Relaxed surfaces of GaOsW2 (P4/nmm)

Miller indices refer to the conventional cell with roughly a = 3.1 Å, c = 12.1 Å. A slab's termination, or an adsorbate's site, needn't be the most stable one. Unless it was free, the lattice is the bulk crystal's, which may come from another functional.

A (001) slab (2 Ga, 2 Os and 4 W atoms), relaxed in r2SCAN:
8
Lattice="3.1521 0 0 0 3.1521 0 0 0 25.3397" pbc="T T F"
Ga 2.364 2.364 7.363
Os 0.788 0.788 8.724
W 2.364 2.364 10.272
W 0.788 0.788 11.909
W 2.364 2.364 13.431
W 0.788 0.788 15.068
Os 2.364 2.364 16.615
Ga 0.788 0.788 17.977
